Relaxed structures: amorphous Pr0.5Zr0.5O1.07N0.46 on 4H-SiC

The learned potential PET-MAD made the insulator by melting and quenching. DFT then relaxed each cell, the stacks only partly.

A periodic stack with two interfaces, and hydrogen caps where the channel is cut (C120H24N20O45Pr18Si120Zr18), relaxed in r2SCAN:
365
Lattice="9.2284 5.328 0 -9.2284 5.328 0 0 0 45.6617" pbc="T T T"
Si 0.058 0.049 0.012
Si 1.607 2.677 0.003
Si -1.489 7.914 0.009
Si -6.142 5.303 0.383
C 0.037 1.803 0.608
C -4.598 4.385 0.585
C -1.53 4.39 0.619
C 1.58 4.429 0.635
C 4.636 4.39 0.563
C 6.178 7.048 0.572
C -3.033 7.061 0.645
C 0.053 7.056 0.587
C 3.091 7.086 0.55
C -1.474 9.736 0.598
C -7.685 4.436 0.663
C -6.11 7.083 0.665
Si -0.001 1.788 2.499
Si -4.608 4.425 2.539
Si -1.533 4.433 2.495
Si 1.543 4.443 2.503
Si 4.619 4.434 2.477
Si -3.061 7.098 2.512
Si 0.015 7.089 2.479
Si 3.076 7.093 2.465
Si 6.155 7.088 2.477
Si -1.53 9.765 2.494
Si 3.081 1.78 2.561
Si 1.529 9.761 2.557
C -1.538 0.888 3.142
C 1.538 0.888 3.142
C -6.152 3.552 3.142
C -3.076 3.552 3.142
C 0 3.552 3.142
C 3.076 3.552 3.142
C 6.152 3.552 3.142
C -4.614 6.216 3.142
C -1.538 6.216 3.142
C 1.538 6.216 3.142
C 4.614 6.216 3.142
C 0 8.88 3.142
Si -1.538 0.888 5.036
Si 1.538 0.888 5.036
Si -6.152 3.552 5.036
Si -3.076 3.552 5.036
Si 0 3.552 5.036
Si 3.076 3.552 5.036
Si 6.152 3.552 5.036
Si -4.614 6.216 5.036
Si -1.538 6.216 5.036
Si 1.538 6.216 5.036
Si 4.614 6.216 5.036
Si 0 8.88 5.036
C -3.076 1.776 5.666
C 0 1.776 5.666
C 3.076 1.776 5.666
C -7.69 4.44 5.666
C -4.614 4.44 5.666
C -1.538 4.44 5.666
C 1.538 4.44 5.666
C 4.614 4.44 5.666
C 7.69 4.44 5.666
C -3.076 7.104 5.666
C 0 7.104 5.666
C 3.076 7.104 5.666
Si -3.076 1.776 7.554
Si 0 1.776 7.554
Si 3.076 1.776 7.554
Si -7.69 4.44 7.554
Si -4.614 4.44 7.554
Si -1.538 4.44 7.554
Si 1.538 4.44 7.554
Si 4.614 4.44 7.554
Si 7.69 4.44 7.554
Si -3.076 7.104 7.554
Si 0 7.104 7.554
Si 3.076 7.104 7.554
C 0 0 8.178
C -4.614 2.664 8.178
C -1.538 2.664 8.178
C 1.538 2.664 8.178
C 4.614 2.664 8.178
C -6.152 5.328 8.178
C -3.076 5.328 8.178
C 0 5.328 8.178
C 3.076 5.328 8.178
C 6.152 5.328 8.178
C -1.538 7.992 8.178
C 1.538 7.992 8.178
Si 0 0 10.071
Si -4.614 2.664 10.071
Si -1.538 2.664 10.071
Si 1.538 2.664 10.071
Si 4.614 2.664 10.071
Si -6.152 5.328 10.071
Si -3.076 5.328 10.071
Si 0 5.328 10.071
Si 3.076 5.328 10.071
Si 6.152 5.328 10.071
Si -1.538 7.992 10.071
Si 1.538 7.992 10.071
C -3.076 1.776 10.702
C 0 1.776 10.702
C 3.076 1.776 10.702
C -7.69 4.44 10.702
C -4.614 4.44 10.702
C -1.538 4.44 10.702
C 1.538 4.44 10.702
C 4.614 4.44 10.702
C 7.69 4.44 10.702
C -3.076 7.104 10.702
C 0 7.104 10.702
C 3.076 7.104 10.702
H -3.076 1.776 11.772
H 0 1.776 11.772
H 3.076 1.776 11.772
H -7.69 4.44 11.772
H -4.614 4.44 11.772
H -1.538 4.44 11.772
H 1.538 4.44 11.772
H 4.614 4.44 11.772
H 7.69 4.44 11.772
H -3.076 7.104 11.772
H 0 7.104 11.772
H 3.076 7.104 11.772
H -3.076 1.776 15.632
H 0 1.776 15.632
H 3.076 1.776 15.632
H -7.69 4.44 15.632
H -4.614 4.44 15.632
H -1.538 4.44 15.632
H 1.538 4.44 15.632
H 4.614 4.44 15.632
H 7.69 4.44 15.632
H -3.076 7.104 15.632
H 0 7.104 15.632
H 3.076 7.104 15.632
C -3.076 1.776 16.702
C 0 1.776 16.702
C 3.076 1.776 16.702
C -7.69 4.44 16.702
C -4.614 4.44 16.702
C -1.538 4.44 16.702
C 1.538 4.44 16.702
C 4.614 4.44 16.702
C 7.69 4.44 16.702
C -3.076 7.104 16.702
C 0 7.104 16.702
C 3.076 7.104 16.702
Si 0 0 17.333
Si -4.614 2.664 17.333
Si -1.538 2.664 17.333
Si 1.538 2.664 17.333
Si 4.614 2.664 17.333
Si -6.152 5.328 17.333
Si -3.076 5.328 17.333
Si 0 5.328 17.333
Si 3.076 5.328 17.333
Si 6.152 5.328 17.333
Si -1.538 7.992 17.333
Si 1.538 7.992 17.333
C 0 0 19.227
C -4.614 2.664 19.227
C -1.538 2.664 19.227
C 1.538 2.664 19.227
C 4.614 2.664 19.227
C -6.152 5.328 19.227
C -3.076 5.328 19.227
C 0 5.328 19.227
C 3.076 5.328 19.227
C 6.152 5.328 19.227
C -1.538 7.992 19.227
C 1.538 7.992 19.227
Si -3.076 1.776 19.85
Si 0 1.776 19.85
Si 3.076 1.776 19.85
Si -7.69 4.44 19.85
Si -4.614 4.44 19.85
Si -1.538 4.44 19.85
Si 1.538 4.44 19.85
Si 4.614 4.44 19.85
Si 7.69 4.44 19.85
Si -3.076 7.104 19.85
Si 0 7.104 19.85
Si 3.076 7.104 19.85
C -3.076 1.776 21.738
C 0 1.776 21.738
C 3.076 1.776 21.738
C -7.69 4.44 21.738
C -4.614 4.44 21.738
C -1.538 4.44 21.738
C 1.538 4.44 21.738
C 4.614 4.44 21.738
C 7.69 4.44 21.738
C -3.076 7.104 21.738
C 0 7.104 21.738
C 3.076 7.104 21.738
Si -1.538 0.888 22.369
Si 1.538 0.888 22.369
Si -6.152 3.552 22.369
Si -3.076 3.552 22.369
Si 0 3.552 22.369
Si 3.076 3.552 22.369
Si 6.152 3.552 22.369
Si -4.614 6.216 22.369
Si -1.538 6.216 22.369
Si 1.538 6.216 22.369
Si 4.614 6.216 22.369
Si 0 8.88 22.369
C -1.538 0.888 24.262
C 1.538 0.888 24.262
C -6.152 3.552 24.262
C -3.076 3.552 24.262
C 0 3.552 24.262
C 3.076 3.552 24.262
C 6.152 3.552 24.262
C -4.614 6.216 24.262
C -1.538 6.216 24.262
C 1.538 6.216 24.262
C 4.614 6.216 24.262
C 0 8.88 24.262
Si 1.524 4.441 24.832
Si 3.057 7.116 24.848
Si -3.072 1.795 24.905
Si 0.004 1.77 24.882
Si -4.619 4.447 24.938
Si 4.627 4.436 24.851
Si 7.684 4.447 24.913
Si -7.693 4.451 24.925
Si -1.539 4.451 24.916
Si -6.147 7.094 24.895
Si -3.086 7.093 24.931
Si -0.017 7.112 24.937
C 1.51 4.457 26.732
C 0.006 1.79 26.752
C 3.08 1.802 26.767
C -3.098 1.851 26.8
C -7.705 4.494 26.81
C -1.531 4.47 26.801
C 4.622 4.471 26.78
C 7.634 4.483 26.802
C -3.123 7.101 26.844
C -0.057 7.139 26.847
C 2.993 7.129 26.772
C -4.657 4.46 26.853
Si 3.055 5.341 26.968
Si 1.552 2.675 27.329
Si -1.493 2.697 27.377
Si 4.575 2.691 27.441
Si 9.182 5.353 27.43
Si 4.52 8.004 27.423
Si -3.09 5.294 27.514
Si -0.001 5.354 27.506
Si 6.127 5.435 27.453
Si -1.618 8.044 27.46
Si 1.439 8.082 27.515
Si -6.173 5.397 27.554
O 1.653 2.836 28.942
O -1.282 2.658 29.017
O 9.111 5.348 29.049
O 4.252 7.819 29.016
O 4.462 2.88 29.087
O -2.996 5.124 29.137
O 5.977 5.626 29.062
O -1.814 8.103 29.09
N 0.202 5.226 29.212
N 1.423 8.195 29.205
N -6.243 5.626 29.28
Zr -7.795 4.678 30.174
Pr 2.243 6.287 30.235
Pr -3.208 2.728 30.346
Zr 0.168 3.307 30.404
Zr 3.061 2.168 30.474
Pr -1.381 6.331 30.512
Pr 6.111 4.04 30.694
O 0.951 1.514 31.147
O 1.95 3.943 31.293
O -1.425 4.088 31.499
O 0.572 6.696 31.778
N 4.326 2.846 32
O 6.593 6.215 32.024
O -7.377 4.514 32.203
O -4.373 3.284 32.322
O 3.432 6.042 32.251
O -1.524 8.846 32.327
Pr -0.478 0.305 33.047
Zr 2.939 4.015 33.189
Zr 5.002 6.524 33.307
Zr -5.992 3.862 33.61
Pr -2.598 4.235 33.734
Zr 0.399 6.875 33.72
O -0.915 2.589 34.117
Pr -2.908 8.522 34.323
O 4.512 4.808 34.357
N 1.292 5.169 34.358
O -1.536 6.459 34.459
N 2.256 2.556 34.642
N -5.006 5.24 34.721
N 1.616 8.279 34.723
N 4.669 7.776 34.84
N 7.828 4.814 35.153
Zr 0.523 3.402 35.309
Zr -5.807 6.772 35.96
O -2.429 3.957 36.052
Pr 2.685 6.54 36.217
Pr 6.812 6.667 36.543
N -4.081 7.743 36.51
Pr 0.616 9.736 36.511
O 0.052 1.718 36.631
Zr -4.492 3.917 36.639
Pr -1.795 5.987 36.928
O 0.295 4.591 37.138
O -6.206 5.054 37.197
N 4.513 7.484 37.499
O 0.995 7.678 37.703
O 2.619 2.327 37.975
Zr 4.48 3.69 38.042
O 6.176 4.889 38.191
O -3.445 4.794 38.344
O 2.983 5.124 38.269
Zr 0.376 2.062 38.584
O -1.811 2.036 38.914
N -8.948 5.458 39.04
Zr 0.854 5.268 39.06
N -1.095 6.162 39.248
Pr -5.646 6.004 39.532
O -4.18 7.987 39.641
Pr 4.088 7.098 39.746
Zr -2.215 4.188 39.944
Pr 0.906 8.673 39.874
Zr 7.197 5.432 39.978
N 0.059 3.695 40.104
Zr -2.4 7.274 40.338
O -6.134 3.909 40.502
O 1.838 6.452 40.457
N 5.415 5.578 41.076
N -3.27 5.667 41.06
N -1.257 8.895 41.051
O -3.387 3.03 41.251
O 2.678 1.899 41.376
O -1.272 0.887 41.781
Pr 0.457 2.339 42.386
Pr 4.012 3.65 42.432
Pr -4.704 4.624 42.628
Zr 6.151 6.817 42.706
Pr 1.292 6.389 42.795
Zr -1.148 9.582 43.057
N 1.541 8.287 43.841
O -1.546 2.514 43.933
N 6.3 5.077 43.857
O 3.078 5.285 43.917
O 4.756 7.884 43.927
O 0.15 0.162 44.026
O 0.022 5.047 44.022
O -3.12 5.212 44.043
O -4.551 7.687 44.038
O -1.453 7.894 44.033
O 1.85 2.705 44.068
Si 1.561 8.032 45.519
Si -1.525 2.636 45.575
Si 0.011 5.242 45.633
Si 6.2 5.238 45.582
Si -3.028 5.298 45.626
Si 3.096 5.295 45.587
Si -4.546 7.909 45.64
Si 4.643 7.911 45.591

A periodic stack with two interfaces, and hydrogen caps where the channel is cut (C120H24N20O45Pr18Si120Zr18), relaxed in r2SCAN:
365
Lattice="9.2284 5.328 0 -9.2284 5.328 0 0 0 45.7167" pbc="T T T"
Si -3.034 5.261 0
Si 0.013 5.35 0
Si 1.578 8.019 0.03
Si -1.545 2.59 0.08
Si 0.035 10.635 0.092
C 3.055 1.791 0.524
C 4.594 4.412 0.545
Si -1.515 7.994 0.473
C 0.005 1.748 0.649
C -4.587 4.436 0.607
C -1.499 4.405 0.616
C 1.537 4.451 0.554
C -3.062 7.076 0.583
C 3.09 7.1 0.595
C 6.138 7.063 0.64
C -7.671 4.437 0.659
C 7.679 4.449 0.657
C 0.031 7.105 0.677
Si 3.065 1.788 2.435
Si 0.015 1.774 2.514
Si -7.675 4.445 2.52
Si -4.61 4.433 2.485
Si -1.53 4.424 2.513
Si 1.544 4.434 2.463
Si 4.597 4.438 2.456
Si -3.088 7.097 2.545
Si 3.087 7.103 2.481
Si 6.139 7.093 2.505
Si 7.684 4.455 2.573
Si 0.017 7.098 2.581
C -1.538 0.888 3.142
C 1.538 0.888 3.142
C -6.152 3.552 3.142
C -3.076 3.552 3.142
C 0 3.552 3.142
C 3.076 3.552 3.142
C 6.152 3.552 3.142
C -4.614 6.216 3.142
C -1.538 6.216 3.142
C 1.538 6.216 3.142
C 4.614 6.216 3.142
C 0 8.88 3.142
Si -1.538 0.888 5.036
Si 1.538 0.888 5.036
Si -6.152 3.552 5.036
Si -3.076 3.552 5.036
Si 0 3.552 5.036
Si 3.076 3.552 5.036
Si 6.152 3.552 5.036
Si -4.614 6.216 5.036
Si -1.538 6.216 5.036
Si 1.538 6.216 5.036
Si 4.614 6.216 5.036
Si 0 8.88 5.036
C -3.076 1.776 5.666
C 0 1.776 5.666
C 3.076 1.776 5.666
C -7.69 4.44 5.666
C -4.614 4.44 5.666
C -1.538 4.44 5.666
C 1.538 4.44 5.666
C 4.614 4.44 5.666
C 7.69 4.44 5.666
C -3.076 7.104 5.666
C 0 7.104 5.666
C 3.076 7.104 5.666
Si -3.076 1.776 7.554
Si 0 1.776 7.554
Si 3.076 1.776 7.554
Si -7.69 4.44 7.554
Si -4.614 4.44 7.554
Si -1.538 4.44 7.554
Si 1.538 4.44 7.554
Si 4.614 4.44 7.554
Si 7.69 4.44 7.554
Si -3.076 7.104 7.554
Si 0 7.104 7.554
Si 3.076 7.104 7.554
C 0 0 8.178
C -4.614 2.664 8.178
C -1.538 2.664 8.178
C 1.538 2.664 8.178
C 4.614 2.664 8.178
C -6.152 5.328 8.178
C -3.076 5.328 8.178
C 0 5.328 8.178
C 3.076 5.328 8.178
C 6.152 5.328 8.178
C -1.538 7.992 8.178
C 1.538 7.992 8.178
Si 0 0 10.071
Si -4.614 2.664 10.071
Si -1.538 2.664 10.071
Si 1.538 2.664 10.071
Si 4.614 2.664 10.071
Si -6.152 5.328 10.071
Si -3.076 5.328 10.071
Si 0 5.328 10.071
Si 3.076 5.328 10.071
Si 6.152 5.328 10.071
Si -1.538 7.992 10.071
Si 1.538 7.992 10.071
C -3.076 1.776 10.702
C 0 1.776 10.702
C 3.076 1.776 10.702
C -7.69 4.44 10.702
C -4.614 4.44 10.702
C -1.538 4.44 10.702
C 1.538 4.44 10.702
C 4.614 4.44 10.702
C 7.69 4.44 10.702
C -3.076 7.104 10.702
C 0 7.104 10.702
C 3.076 7.104 10.702
H -3.076 1.776 11.772
H 0 1.776 11.772
H 3.076 1.776 11.772
H -7.69 4.44 11.772
H -4.614 4.44 11.772
H -1.538 4.44 11.772
H 1.538 4.44 11.772
H 4.614 4.44 11.772
H 7.69 4.44 11.772
H -3.076 7.104 11.772
H 0 7.104 11.772
H 3.076 7.104 11.772
H -3.076 1.776 15.632
H 0 1.776 15.632
H 3.076 1.776 15.632
H -7.69 4.44 15.632
H -4.614 4.44 15.632
H -1.538 4.44 15.632
H 1.538 4.44 15.632
H 4.614 4.44 15.632
H 7.69 4.44 15.632
H -3.076 7.104 15.632
H 0 7.104 15.632
H 3.076 7.104 15.632
C -3.076 1.776 16.702
C 0 1.776 16.702
C 3.076 1.776 16.702
C -7.69 4.44 16.702
C -4.614 4.44 16.702
C -1.538 4.44 16.702
C 1.538 4.44 16.702
C 4.614 4.44 16.702
C 7.69 4.44 16.702
C -3.076 7.104 16.702
C 0 7.104 16.702
C 3.076 7.104 16.702
Si 0 0 17.333
Si -4.614 2.664 17.333
Si -1.538 2.664 17.333
Si 1.538 2.664 17.333
Si 4.614 2.664 17.333
Si -6.152 5.328 17.333
Si -3.076 5.328 17.333
Si 0 5.328 17.333
Si 3.076 5.328 17.333
Si 6.152 5.328 17.333
Si -1.538 7.992 17.333
Si 1.538 7.992 17.333
C 0 0 19.227
C -4.614 2.664 19.227
C -1.538 2.664 19.227
C 1.538 2.664 19.227
C 4.614 2.664 19.227
C -6.152 5.328 19.227
C -3.076 5.328 19.227
C 0 5.328 19.227
C 3.076 5.328 19.227
C 6.152 5.328 19.227
C -1.538 7.992 19.227
C 1.538 7.992 19.227
Si -3.076 1.776 19.85
Si 0 1.776 19.85
Si 3.076 1.776 19.85
Si -7.69 4.44 19.85
Si -4.614 4.44 19.85
Si -1.538 4.44 19.85
Si 1.538 4.44 19.85
Si 4.614 4.44 19.85
Si 7.69 4.44 19.85
Si -3.076 7.104 19.85
Si 0 7.104 19.85
Si 3.076 7.104 19.85
C -3.076 1.776 21.738
C 0 1.776 21.738
C 3.076 1.776 21.738
C -7.69 4.44 21.738
C -4.614 4.44 21.738
C -1.538 4.44 21.738
C 1.538 4.44 21.738
C 4.614 4.44 21.738
C 7.69 4.44 21.738
C -3.076 7.104 21.738
C 0 7.104 21.738
C 3.076 7.104 21.738
Si -1.538 0.888 22.369
Si 1.538 0.888 22.369
Si -6.152 3.552 22.369
Si -3.076 3.552 22.369
Si 0 3.552 22.369
Si 3.076 3.552 22.369
Si 6.152 3.552 22.369
Si -4.614 6.216 22.369
Si -1.538 6.216 22.369
Si 1.538 6.216 22.369
Si 4.614 6.216 22.369
Si 0 8.88 22.369
C -1.538 0.888 24.262
C 1.538 0.888 24.262
C -6.152 3.552 24.262
C -3.076 3.552 24.262
C 0 3.552 24.262
C 3.076 3.552 24.262
C 6.152 3.552 24.262
C -4.614 6.216 24.262
C -1.538 6.216 24.262
C 1.538 6.216 24.262
C 4.614 6.216 24.262
C 0 8.88 24.262
Si -3.065 1.769 24.837
Si 3.059 7.098 24.831
Si -0.006 1.777 24.897
Si 3.067 1.783 24.926
Si -7.698 4.444 24.909
Si 1.53 4.436 24.893
Si 4.615 4.424 24.881
Si 7.688 4.441 24.909
Si -4.611 4.454 24.869
Si -1.526 4.45 24.947
Si -3.072 7.098 24.932
Si 0.003 7.113 24.93
C 4.61 4.43 26.746
C 1.519 4.457 26.745
C 3.049 7.099 26.735
C 6.15 7.103 26.748
C -0.045 1.768 26.759
C 3.055 1.796 26.826
C -7.69 4.455 26.796
C 7.675 4.467 26.807
C -3.079 7.098 26.834
C 0.019 7.147 26.826
C -4.618 4.458 26.866
C -1.523 4.457 26.863
Si 4.597 7.979 26.946
Si 3.066 5.298 27.311
Si 0.003 0.018 27.423
Si 1.439 2.701 27.438
Si 6.105 5.325 27.395
Si -1.532 8.017 27.422
Si -1.543 2.669 27.452
Si 4.609 2.681 27.477
Si -6.196 5.359 27.453
Si 0.046 5.375 27.522
Si 1.564 8.032 27.508
Si -3.037 5.336 27.592
O 3.122 5.402 28.925
O 5.959 5.421 29.025
O -1.75 2.543 29.059
N 1.213 2.704 29.097
O -6.197 5.37 29.114
O -1.583 8.084 29.059
O 0.068 10.603 29.07
N 4.593 2.758 29.214
N 0.234 5.522 29.203
N 1.87 8.08 29.22
N -3.085 5.306 29.32
Zr 2.738 2.056 30.034
Pr -4.513 3.251 30.14
Zr 1.743 6.309 30.276
Zr -2.842 7.178 30.254
Zr 4.44 4.611 30.458
Zr 1.413 9.761 30.524
Pr -0.991 4.181 30.685
Pr 7.578 5.806 30.66
O 3.85 6.512 31.174
N 2.824 3.724 31.393
O -2.796 2.591 31.507
O -6.038 3.939 31.721
N 5.979 3.886 31.672
O -7.214 6.311 31.677
O -1.786 6.336 31.713
N -0.128 9.688 31.713
O 1.152 6.699 32.191
O -0.161 3.087 32.77
Zr 1.811 2.73 32.96
Pr -0.725 7.958 33.013
O -5.003 7.061 33.161
Zr -5.991 5.25 33.372
Pr 3.111 7.183 33.438
Zr 5.018 3.628 33.518
Pr -2.549 2.53 33.795
N -4.391 4.091 34.199
O 1.94 9.111 34.241
O 2.974 3.842 34.267
O 1.883 1.229 34.503
N 5.235 5.957 34.452
O -2.642 8.289 34.556
O 2.555 6.282 35.703
O -2.433 3.007 36.112
Zr -4.191 4.335 36.218
Pr 2.569 2.791 36.27
Pr -7.887 4.672 36.269
Zr 4.5 6.013 36.351
O -0.108 7.988 36.414
N 0.661 4.268 36.73
O -5.753 5.701 36.696
Pr -2.485 7.871 36.83
O 4.625 3.906 36.858
Zr 0.934 6.284 36.902
O 4.075 8.08 36.929
O 0.291 1.347 37.132
Zr -0.768 3.017 37.205
O -2.829 5.576 37.171
N 5.21 6.043 38.513
O 2.09 6.148 38.547
O 1.81 9.395 38.748
N -0.588 6.153 38.85
O -2.108 9.332 38.816
O 2.725 3.261 39.008
O -3.815 7.27 39.133
O -0.818 3.253 39.237
Zr 4.8 4.094 39.159
Pr -6.035 6.092 39.152
Pr 3.713 7.75 39.291
Zr 0.947 4.619 39.443
Zr -2.591 5.655 39.37
O -4.265 4.424 39.572
Pr 7.32 6.308 39.599
Pr -0.13 8.388 39.656
O 4.621 4.591 41.065
O 8.593 5.255 41.291
O -6.284 5.964 41.345
N 1.113 4.792 41.405
O -2.413 5.742 41.436
O -2.764 1.783 41.616
O 3.05 7.475 41.648
O 0.038 7.771 41.865
Pr 3.001 2.955 42.472
Pr -7.795 4.532 42.544
Pr -4.481 4.585 42.556
Pr -0.742 3.984 42.658
Zr 1.495 6.461 42.669
Zr 4.619 6.315 42.78
Zr 7.703 6.098 42.984
Pr -2.256 7.399 43.088
N 1.147 2.823 43.839
N 3.042 5.431 43.828
N -4.373 7.849 43.849
N -4.47 2.591 43.941
N 6.204 5.222 43.909
N -6.154 5.218 43.967
O -2.801 5.28 44.078
O -0.07 5.681 44.064
O 1.427 7.995 44.129
O -1.578 2.443 44.16
O -0.099 10.529 44.168
Si 1.461 2.673 45.518
Si -4.625 7.965 45.529
Si -4.592 2.659 45.629
Si -6.134 5.324 45.624
Si 3.068 5.338 45.573
Si 6.117 5.296 45.652
